Relaxed structures: Pnma CaSc2O4(100) on P63/mmc MoTe2(0001)

2 cells of CaSc2O4(100) on 6 of MoTe2(0001), with [010] along [1-100]; the film is strained by −2.2% and −4.2% in the plane and +2.5% along its normal. The learned potential PET-MAD placed the film on the substrate, for up to three pairs of terminations. DFT then relaxed up to 6 Å on each side of the interface, with the rest of the substrate held and the rest of the film rigid, and the same atoms of each slab alone.

The strained slab of Pnma CaSc2O4(100) alone (16 Ca, 64 O and 32 Sc atoms), relaxed in r2SCAN+rVV10:
112
Lattice="0 6.1415 0 -10.6375 0 0 0 0 32" pbc="T T F"
Ca -9.553 1.752 6.654
Ca -9.553 4.823 6.654
O -0.56 0.216 6.806
O -0.56 3.287 6.806
O -7.999 0.216 7.361
O -7.998 3.287 7.359
Sc -1.392 1.752 8.007
Sc -1.392 4.822 8.007
Sc -6.687 1.751 8.138
O -3.347 1.751 8.063
Sc -6.687 4.822 8.138
O -3.347 4.822 8.063
O -5.641 0.216 8.713
O -5.641 3.287 8.713
O -10.067 1.752 8.914
O -10.067 4.822 8.914
Sc -3.705 0.216 9.343
Sc -3.705 3.287 9.343
O -1.641 0.216 9.53
O -1.641 3.287 9.53
Sc -9.028 0.216 9.633
Sc -9.028 3.287 9.634
O -7.587 1.752 9.95
O -7.587 4.822 9.95
O -4.339 1.75 10.798
O -4.339 4.821 10.798
Ca -6.149 0.215 11.176
Ca -0.991 1.75 11.167
Ca -6.148 3.286 11.176
Ca -0.991 4.821 11.166
O -9.7 0.217 11.564
O -9.7 3.288 11.564
O -2.245 0.213 12.39
O -2.245 3.283 12.39
O -7.037 1.747 12.798
Sc -3.667 1.75 12.791
O -7.037 4.818 12.798
Sc -3.667 4.821 12.791
Sc -9.066 1.754 12.903
Sc -9.066 4.824 12.903
O -4.843 0.216 13.338
O -4.843 3.287 13.338
O -0.232 1.751 13.83
O -0.232 4.822 13.83
Sc -6.646 0.207 14.265
Sc -6.646 3.278 14.265
O -8.675 0.217 14.369
Sc -1.406 0.217 14.379
O -8.675 3.288 14.369
Sc -1.406 3.288 14.379
O -2.83 1.752 14.777
O -2.83 4.823 14.777
O -6.027 1.745 15.594
O -6.027 4.816 15.594
Ca -4.146 0.227 15.985
Ca -9.466 1.759 16.015
Ca -4.146 3.298 15.985
Ca -9.466 4.83 16.015
O -0.711 0.212 16.405
O -0.711 3.282 16.405
O -8.149 0.216 17.222
O -8.149 3.287 17.222
Sc -6.725 1.749 17.619
O -3.358 1.753 17.629
Sc -6.725 4.82 17.619
O -3.358 4.824 17.629
Sc -1.329 1.746 17.735
Sc -1.329 4.817 17.735
O -5.552 0.213 18.17
O -5.552 3.284 18.17
O -10.162 1.751 18.659
O -10.162 4.822 18.659
Sc -3.747 0.224 19.097
Sc -3.747 3.294 19.097
Sc -8.987 0.214 19.209
O -1.718 0.213 19.2
Sc -8.987 3.285 19.209
O -1.718 3.284 19.2
O -7.564 1.748 19.608
O -7.564 4.819 19.608
O -4.378 1.754 20.427
O -4.378 4.825 20.427
Ca -6.315 0.213 20.839
Ca -0.826 1.75 20.826
Ca -6.315 3.284 20.839
Ca -0.826 4.821 20.826
O -9.659 0.215 21.19
O -9.659 3.286 21.19
O -2.272 0.215 22.038
O -2.272 3.286 22.038
Sc -3.713 1.75 22.365
Sc -3.713 4.821 22.365
O -6.965 1.75 22.464
O -6.965 4.82 22.464
Sc -9.023 1.749 22.653
Sc -9.023 4.82 22.653
O -4.758 0.214 23.067
O -4.758 3.285 23.067
O -0.326 1.75 23.27
O -0.326 4.821 23.27
O -8.671 0.215 23.921
Sc -1.369 0.215 23.856
O -8.671 3.286 23.921
Sc -1.369 3.286 23.856
Sc -6.719 0.214 23.989
Sc -6.719 3.285 23.989
O -2.681 1.75 24.634
O -2.681 4.821 24.634
O -5.885 1.749 25.188
O -5.885 4.82 25.188
Ca -4.24 0.214 25.347
Ca -4.24 3.285 25.347
